Relaxed structures: amorphous La48Al34Si18 oxide

A learned potential made each cell by melting and quenching, and DFT then relaxed it at 0 K.

A cell of the glass, with its volume free (Al13La19O62Si7), relaxed in r2SCAN+rVV10:
101
Lattice="11.396 0 0 0 11.396 0 0 0 11.396" pbc="T T T"
Si 2.436 7.675 0.064
La 9.373 8.104 0.208
O 3.961 7.165 0.376
O 7.681 0.904 0.501
La 11.12 4.738 0.539
O 4.921 10.208 0.571
O 9.094 3.259 0.829
O 7.701 9.502 0.964
O 1.516 3.456 1.112
O 4.09 2.355 1.188
La 3.446 4.881 1.197
Al 8.801 11.052 1.206
Al 0.149 11.213 1.229
O 1.818 8.591 1.252
O 10.193 0.963 1.389
La 5.748 8.198 1.507
La 6.317 2.956 1.663
O 10.815 6.896 1.711
O 1.605 0.534 1.85
O 10.455 9.88 1.876
O 5.727 5.597 2.103
Al 9.668 2.447 2.395
Al 0.944 7.577 2.361
La 3.924 11.325 2.362
O 10.662 3.959 2.715
O 1.856 6.1 2.895
O 5.787 1.097 3.041
O 8.419 10.958 3.036
O 8.099 2.334 3.24
O 4.549 9.217 3.196
La 1.283 2.47 3.305
Al 9.687 9.824 3.523
Si 6.423 5.568 3.588
O 8.036 5.767 3.611
Al 7.364 0.782 3.697
O 3.167 4.025 3.743
O 10.484 1.763 3.918
La 10.344 6.003 3.948
O 0.586 8.169 3.951
O 6.19 4.061 4.132
O 9.115 8.348 4.224
Si 2.267 5.28 4.299
O 5.848 6.812 4.513
O 3.216 1.003 4.582
O 0.925 4.586 4.948
O 10.703 10.494 4.857
La 3.887 8.232 5.096
Al 10.652 0.818 5.338
La 4.847 2.658 5.337
Al 0.415 9.164 5.343
O 7.15 0.669 5.385
O 2.991 6.22 5.351
La 8.489 3.397 5.654
O 1.969 9.98 5.729
Al 2.249 0.321 5.84
O 0.858 1.355 5.795
La 7.719 7.555 5.8
O 9.327 5.892 6.035
O 9.535 1.315 6.561
O 6.065 9.52 6.656
Al 6.61 11.252 6.786
O 6.739 3.323 6.859
O 0.112 8.358 6.856
O 5.135 0.816 7.095
La 1.405 3.482 7.159
O 3.677 3.546 7.182
O 10.325 3.766 7.499
O 3.719 8.119 7.509
O 2.581 0.473 7.616
La 10.464 6.434 7.995
O 1.23 5.59 8.09
Al 5.092 9.011 8.067
O 7.614 0.028 8.236
Al 9.221 0.728 8.152
Si 4.076 0.503 8.269
O 8.095 7.192 8.268
La 1.624 9.454 8.26
O 10.615 11.106 8.542
O 4.37 10.408 8.828
La 5.555 3.535 8.865
O 5.786 5.955 8.971
La 3.23 6.105 8.966
Si 10.368 3.396 9.074
O 9.277 2.122 9.403
Si 6.914 7.055 9.401
O 6.117 8.525 9.391
O 4.291 1.443 9.544
O 0.459 2.9 9.522
O 10.899 8.77 9.769
O 9.951 4.76 9.85
O 2.443 8.267 9.963
Si 10.669 10.381 9.989
O 3.535 4.177 10.303
La 6.413 10.829 10.509
O 6.804 2.995 10.663
O 9.295 10.553 10.817
La 2.407 2.033 10.95
O 7.513 6.946 10.91
O 0.511 10.996 10.874
Al 8.362 2.305 10.983
O 1.643 6.237 11.375

A cell of the glass, with its volume free (Al13La19O62Si7), relaxed in r2SCAN+rVV10:
101
Lattice="11.3214 0 0 0 11.3214 0 0 0 11.3214" pbc="T T T"
Al 0.902 8.543 0.039
O 10.897 0.995 0.181
O 0.533 6.79 0.275
O 5.387 8.316 0.542
La 9.141 10.844 0.635
O 5.506 5.582 0.798
O 10.699 9.235 0.816
Al 10.897 5.433 0.893
O 5.082 10.915 1.13
O 7.578 3.789 1.374
La 7.364 7.126 1.37
O 1.876 1.077 1.593
O 7.426 1.113 1.612
O 1.826 9.204 1.55
O 0.867 4.485 1.676
O 5.104 2.196 1.831
Si 5.779 0.746 2.004
O 9.75 6.165 2.016
Si 7.987 2.517 2.301
Al 1.971 10.799 2.307
O 9.597 2.523 2.529
La 3.842 8.336 2.635
O 8.473 9.555 2.587
La 10.903 8.198 2.724
La 5.383 4.314 2.834
Al 1.51 5.266 3.137
La 0.426 2.199 3.274
O 1.799 6.971 3.331
O 0.486 10.923 3.284
O 2.865 4.144 3.402
O 6.16 8.496 3.423
O 3.26 10.555 3.45
O 6.104 0.084 3.482
O 7.124 5.961 3.478
Al 7.162 9.932 3.747
O 7.303 2.838 3.754
La 9.161 4.776 3.853
O 4.49 6.415 4.131
O 0.276 4.73 4.248
Al 6.079 7.049 4.4
O 4.693 3.188 4.94
Si 3.123 3.559 4.921
O 11.312 8.98 4.911
Si 0.314 10.613 4.899
O 1.946 2.491 5.235
Al 3.326 10.553 5.217
O 10.48 0.31 5.314
O 9.383 6.969 5.317
O 3.972 8.921 5.406
O 9.937 3.28 5.53
O 7.362 10.163 5.489
La 6.153 1.423 5.682
O 1.677 10.782 5.712
La 2.66 7.166 5.958
O 2.933 4.746 6.058
O 6.549 7.115 6.08
Al 10.638 7.904 6.148
O 7.831 4.691 6.258
O 4.354 0.069 6.371
Al 8.118 6.447 6.397
La 0.58 4.225 6.606
Si 8.87 3.476 6.738
O 0.408 6.706 6.794
O 8.102 2.102 7.006
La 9.015 11.114 7.021
La 5.645 9.214 7.189
La 5.15 4.815 7.268
O 10.419 9.15 7.343
O 5.079 2.608 7.546
O 4.131 6.959 7.725
O 9.797 4.027 7.962
O 8.635 6.851 8.005
O 6.758 11.193 7.985
O 2.076 9.843 8.276
La 3.725 1.176 8.535
Al 0.24 9.924 8.489
O 10.759 0.171 8.635
O 1.189 4.92 8.781
O 6.48 7.951 9.146
O 6.706 5.375 9.154
La 10.794 6.484 9.248
Si 7.577 6.766 9.262
Al 6.871 0.542 9.599
O 4.407 9.909 9.628
La 10.236 2.386 9.739
O 0.136 8.724 9.748
Si 2.776 9.646 9.732
O 4.174 4.444 9.752
O 1.728 2.11 10.037
O 5.37 1.353 10.062
O 8.1 1.709 10.061
La 4.559 6.816 10.118
O 2.582 8.22 10.493
O 8.483 6.82 10.597
La 6.215 3.482 10.725
La 2.05 4.251 10.679
O 7.131 10.447 10.652
O 2.103 10.791 10.654
O 10.609 4.506 10.782
Al 5.531 9.898 11.112
Al 1.307 0.899 11.253

A cell of the glass, with its volume free (Al14La18O62Si7), relaxed in r2SCAN+rVV10:
101
Lattice="11.2995 0 0 0 11.2995 0 0 0 11.2995" pbc="T T T"
O 11.192 3.677 0.172
O 7.834 8.733 0.162
La 0.598 1.337 0.256
O 2.134 5.495 0.258
O 6.212 6.313 0.303
O 8.94 5.841 0.509
O 7.043 3.917 0.659
Si 2.114 7.071 0.724
La 8.668 10.857 0.712
Si 7.426 5.44 0.978
O 2.905 2.48 1.063
La 4.376 4.738 1.249
O 9.064 1.947 1.429
O 3.552 7.276 1.429
La 5.875 8.44 1.364
O 6.076 10.995 1.544
O 10.925 10.609 1.739
O 0.937 7.117 1.847
La 9.777 7.704 2.065
La 0.599 4.634 2.28
O 1.383 1.035 2.431
O 7.386 5.915 2.578
O 7.926 9.198 2.73
Si 0.78 10.845 2.83
Al 2.764 2.146 2.868
Si 9.017 1.963 3.046
O 2.946 3.977 3.039
O 2.006 9.824 2.955
O 8.756 0.373 3.464
O 4.017 1.139 3.528
O 10.386 5.936 3.495
O 5.246 7.136 3.498
O 10.477 2.522 3.552
La 6.062 0.225 3.753
O 7.793 2.747 3.752
La 2.822 7.799 3.839
Si 6.382 6.048 3.887
O 10.234 8.981 4.039
Al 8.784 9.981 4.022
O 5.697 4.567 4.164
O 0.324 11.198 4.409
O 1.577 5.735 4.523
Al 0.181 1.663 4.707
O 1.847 2.258 4.654
O 4.637 9.812 4.721
Al 6.741 3.339 5.016
Al 11.232 5.962 5.027
O 7.206 6.629 5.146
La 2.788 11.15 5.245
La 3.202 4.261 5.416
Al 11.266 9.112 5.441
O 7.715 9.963 5.443
O 5.906 1.861 5.503
O 1.703 9.087 5.583
O 3.802 6.77 5.82
O 10.614 4.665 6.023
La 5.831 8.391 6.045
O 10.999 7.375 6.116
O 10.858 1.76 6.341
O 7.11 4.144 6.505
O 10.276 9.937 6.608
La 8.65 5.725 6.897
Al 11.115 3.343 7.019
Al 8.591 9.651 6.954
Al 5.524 1.523 7.16
O 1.578 3.516 7.286
O 4.095 2.489 7.418
Si 3.486 6.791 7.434
O 7.988 8.103 7.538
O 2.117 0.457 7.584
O 5.546 11.117 7.748
O 1.914 6.646 7.846
Al 0.352 7.414 7.786
O 4.15 5.409 7.923
O 4.182 8.18 7.93
Al 2.477 2.136 7.964
La 10.876 0.223 8.242
O 8.469 10.847 8.208
O 6.768 2.018 8.334
O 10.494 3.378 8.645
Al 7.023 0.322 8.749
O 0.477 8.948 8.656
La 5.896 4.222 8.789
O 10.652 6.388 8.778
O 7.893 5.281 9.079
La 3.435 10.084 9.151
La 0.998 4.729 9.54
O 2.073 2.367 9.686
La 8.629 7.414 9.861
O 9.981 0.951 10.31
Si 0.583 9.079 10.302
O 4.216 0.785 10.438
O 1.18 10.6 10.357
O 6.993 0.288 10.463
O 4.428 3.751 10.53
La 9.015 3.216 10.601
Al 3.503 2.315 10.746
O 1.828 8.077 10.756
O 4.867 9.58 10.814
O 10.501 8.702 11.016
Al 5.479 11.181 11.228

A cell of the glass, with its volume free (Al13La19O62Si7), relaxed in r2SCAN+rVV10:
101
Lattice="11.3525 0 0 0 11.3525 0 0 0 11.3525" pbc="T T T"
O 1.263 0.779 0.206
O 9.995 2.185 0.171
O 2.514 4.225 0.15
O 6.21 0.687 0.449
O 10.204 7.442 0.917
O 4.347 8.859 0.866
Si 3.906 3.985 0.975
La 7.613 7.532 1.018
O 10.929 10.149 1.012
O 10.648 4.844 1.149
O 7.664 9.918 1.104
La 8.441 3.671 1.207
La 0.526 2.913 1.416
O 1.985 6.903 1.549
La 1.934 9.913 1.549
O 4.672 5.285 1.573
La 9.403 0.18 1.944
O 3.525 0.419 2.166
O 3.458 3.061 2.222
O 7.476 5.685 2.265
La 5.551 10.474 2.446
O 6.45 3.303 2.634
Al 5.989 4.99 2.844
O 9.905 2.443 2.903
La 11.308 6.506 3.028
Si 3.449 1.699 3.083
O 0.744 8.791 3.139
La 3.644 7.151 3.162
O 6.157 8.14 3.173
O 7.347 0.594 3.271
O 0.926 4.392 3.457
O 3.556 9.391 3.481
Al 6.544 2.03 3.764
O 2.151 1.852 4.021
O 10.002 10.617 4.081
O 4.748 1.764 4.189
O 5.142 5.512 4.249
Al 0.04 9.616 4.504
Al 1.634 3.447 4.707
O 9.715 5.595 4.708
Si 6.302 8.567 4.741
O 5.959 10.177 4.853
La 9.799 3.327 5.058
O 7.441 2.481 5.213
O 2.443 7.102 5.431
O 7.78 8.449 5.386
O 1.213 10.561 5.412
O 11.061 8.204 5.538
O 3.057 3.87 5.603
La 8.298 11.051 5.609
Al 4.067 2.471 5.756
O 5.201 7.92 5.78
La 3.409 9.748 5.76
O 0.501 2.905 5.895
La 4.367 5.735 6.438
La 9.204 6.888 6.439
Al 1.092 7.579 6.479
O 5.378 3.325 6.551
Si 6.815 2.585 6.74
O 9.74 1.227 6.758
La 0.651 0.862 6.893
O 3.556 1.228 6.872
O 6.5 1.013 7.083
O 0.103 6.406 7.346
O 1.855 8.672 7.62
O 8.703 9.739 7.609
O 4.777 10.207 7.647
O 7.75 3.423 7.709
O 7.074 6.57 7.677
Al 4.934 0.557 7.848
La 6.559 8.776 7.944
O 10.302 4.291 8.386
Si 0.158 5.316 8.564
O 1.71 4.906 8.726
O 4.449 5.012 8.747
Al 9.397 10.263 9.141
O 0.96 2.003 9.186
La 9.39 2.233 9.202
La 3.146 3.155 9.203
Al 2.156 9.274 9.214
O 4.989 1.499 9.302
O 2.109 11.014 9.261
O 10.883 11.272 9.328
La 6.677 5.089 9.394
O 3.645 8.391 9.718
O 8.222 0.024 9.857
Si 0.939 0.569 9.992
O 11.298 6.151 9.995
O 9.488 8.834 10.106
O 5.96 9.68 10.203
O 7.373 2.955 10.48
O 1.12 8.726 10.592
Al 5.921 1.988 10.706
La 2.286 6.478 10.73
O 5.832 7.184 10.662
Si 4.914 8.534 10.742
O 8.468 5.653 10.955
Al 7.092 10.76 11.012
O 4.808 3.237 11.23
Al 10.144 5.978 11.272
Al 10.775 8.819 11.263

A cell of the glass, with its volume free (Al13La19O62Si7), relaxed in r2SCAN+rVV10:
101
Lattice="11.3657 0 0 0 11.3657 0 0 0 11.3657" pbc="T T T"
O 2.065 7.813 0.017
O 9.403 1.931 0.068
La 1.881 3.805 0.121
Al 7.921 0.984 0.231
Al 7.043 9.648 0.152
O 4.818 3.919 0.442
Al 9.315 7.379 0.549
O 2.841 1.7 0.602
Si 0.992 6.766 0.606
O 8.512 8.905 0.77
O 6.875 2.258 0.855
O 11.02 7.694 0.854
O 3.019 10.37 0.926
La 8.768 4.19 1.14
O 5.694 9.566 1.348
Al 9.735 10.386 1.265
Al 10.421 1.821 1.58
O 0.045 3.247 1.566
O 8.191 11.287 1.568
O 11.052 0.254 1.834
O 1.502 5.857 1.828
O 8.694 6.377 1.857
Al 4.896 4.46 2.108
Al 4.343 10.419 2.108
Al 3.281 1.737 2.284
O 4.626 6.156 2.401
O 4.722 0.726 2.576
O 3.61 3.428 2.735
La 6.443 7.601 2.745
O 10.237 9.46 2.719
O 9.251 2.506 2.759
O 6.539 4.134 2.791
La 7.201 1.466 3.379
O 3.53 9.553 3.393
La 1.253 10.369 3.437
O 2.12 1.291 3.554
La 10.119 6.83 3.885
La 2.78 6.035 4.016
O 8.309 8.642 4.121
Si 9.383 9.855 4.057
La 0.063 3.022 4.291
O 8.826 11.353 4.291
Si 6.602 4.587 4.434
O 0.891 7.402 4.376
O 7.304 6.053 4.48
O 5.522 8.401 4.634
O 5.047 4.565 4.938
La 3.8 2.497 5.126
O 7.408 3.365 5.132
Al 3.916 9.247 5.102
O 1.981 4.113 5.178
O 10.247 4.822 5.182
O 10.59 9.756 5.165
O 6.047 1.038 5.417
O 2.156 10.046 5.584
O 3.293 7.713 5.902
O 9.685 7.228 6.204
La 7.201 7.883 6.167
O 11.273 1.95 6.27
O 4.643 10.358 6.313
Si 6.048 11.175 6.492
La 9.725 0.232 6.581
La 0.55 8.365 6.6
O 7.385 10.261 6.552
Al 9.623 5.516 6.712
O 2.902 1.969 7.074
O 8.013 5.353 7.443
La 7.047 3.03 7.5
Si 3.755 7.509 7.455
La 1.358 3.716 7.646
La 2.581 11.17 7.645
O 5.352 7.585 7.716
O 3.192 5.982 7.784
O 5.909 0.624 7.892
O 0.091 10.497 7.87
O 10.748 5.141 8.036
O 8.791 1.699 8.146
O 5.438 4.582 8.364
O 2.93 8.61 8.376
O 11.202 7.702 8.79
Si 4.051 5.153 8.968
O 2.993 4.044 9.404
La 6.898 6.286 9.379
Al 10.727 6.172 9.457
Al 5.714 0.526 9.584
La 10.697 1.186 9.564
O 0.589 2.938 9.723
O 1.586 0.05 9.928
O 5.806 2.239 9.875
O 4.222 11.104 9.965
O 4.49 6.257 10.084
La 0.505 9.327 10.148
O 9.228 6.401 10.441
O 6.461 8.365 10.461
La 4.137 8.52 10.605
O 7.029 11.206 10.573
O 7.199 4.333 10.745
O 0.525 5.741 10.746
O 10.142 10.572 10.909
Al 2.893 0.238 11.05
Si 6.073 3.211 11.117

A cell of the glass, with its volume free (Al14La18O62Si7), relaxed in r2SCAN+rVV10:
101
Lattice="11.3796 0 0 0 11.3796 0 0 0 11.3796" pbc="T T T"
O 5.049 10.949 0.044
La 9.289 3.557 0.062
O 10.441 5.679 0.059
O 4.319 6.785 0.069
O 6.522 3.049 0.19
O 1.764 4.359 0.45
Al 0.728 5.851 0.585
Al 9.26 6.855 0.623
O 0.183 0.117 0.828
La 9.296 10.396 0.902
O 6.975 8.972 1.155
Al 5.828 10.23 1.424
O 6.965 0.158 1.737
O 10.793 3.171 1.75
La 6.348 6.918 1.828
Al 6.514 3.495 1.9
O 8.047 4.319 1.925
O 5.225 4.677 2.013
La 1.669 10.041 1.968
O 0.641 6.007 2.34
O 9.026 6.749 2.353
O 4.439 9.684 2.463
O 10.817 9.615 2.639
La 1.493 3.878 2.732
O 9.215 1.031 2.957
Al 7.46 1.004 3.175
Al 10.177 2.47 3.211
O 6.477 2.456 3.327
Al 8.65 5.219 3.336
O 4.254 7.237 3.746
O 1.911 8.177 3.681
O 3.285 2.759 3.802
La 10.873 7.543 3.774
Si 4.659 8.873 3.856
O 7.068 5.935 4.037
O 9.306 3.701 4.079
O 6.243 8.739 4.074
O 0.214 2.026 4.198
O 1.637 10.832 4.255
Si 2.759 6.995 4.439
La 4.889 4.367 4.454
O 2.518 5.41 4.486
O 7.401 0.035 4.642
La 10.53 11.027 4.719
O 9.446 6.073 4.85
O 8.664 8.67 4.963
Al 7.296 9.739 5.024
O 3.88 9.441 5.121
Al 7.987 7.019 5.178
La 2.276 1.552 5.311
Al 1.988 9.371 5.335
O 0.224 8.98 5.633
O 2.496 7.515 5.994
O 6.501 3.871 6.293
La 9.085 4.175 6.316
O 4.239 0.446 6.477
La 6.493 1.437 6.607
O 4.695 6.069 6.6
O 6.636 9.78 6.641
O 3.423 3.395 6.7
O 8.707 2.01 6.802
O 7.506 6.493 6.794
O 10.746 11.234 6.933
O 0.035 4.763 6.984
O 2.26 10.087 7.04
Al 6.175 5.353 7.194
La 2.411 5.396 7.315
La 4.578 8.344 7.422
Si 3.249 11.248 7.63
La 11.275 9.182 7.96
O 2.478 1.218 8.113
Si 7.414 9.832 8.096
Al 3.708 2.526 8.22
O 8.912 9.233 8.159
O 7.467 0.039 8.463
Si 10.906 5.209 8.498
O 10.506 6.782 8.455
La 9.917 1.175 8.561
O 5.344 2.126 8.684
O 4.05 10.511 8.838
O 9.628 4.254 8.9
O 6.259 5.418 8.922
O 6.474 8.809 8.951
O 3.198 7.272 9.067
La 8.169 7.057 9.223
O 0.861 4.891 9.363
O 3.154 3.624 9.487
O 0.137 10.987 9.645
O 0.539 2.146 10.316
Al 1.579 3.587 10.285
La 6.537 1.046 10.456
Al 3.628 10.59 10.537
O 8.864 1.197 10.741
La 5.036 4.707 10.667
Si 3.058 7.526 10.707
Si 0.819 0.566 10.773
O 2.422 0.368 11.011
O 3.026 9.105 11.135
O 1.591 7.12 11.223
O 9.514 8.397 11.227
O 7.706 6.219 11.34
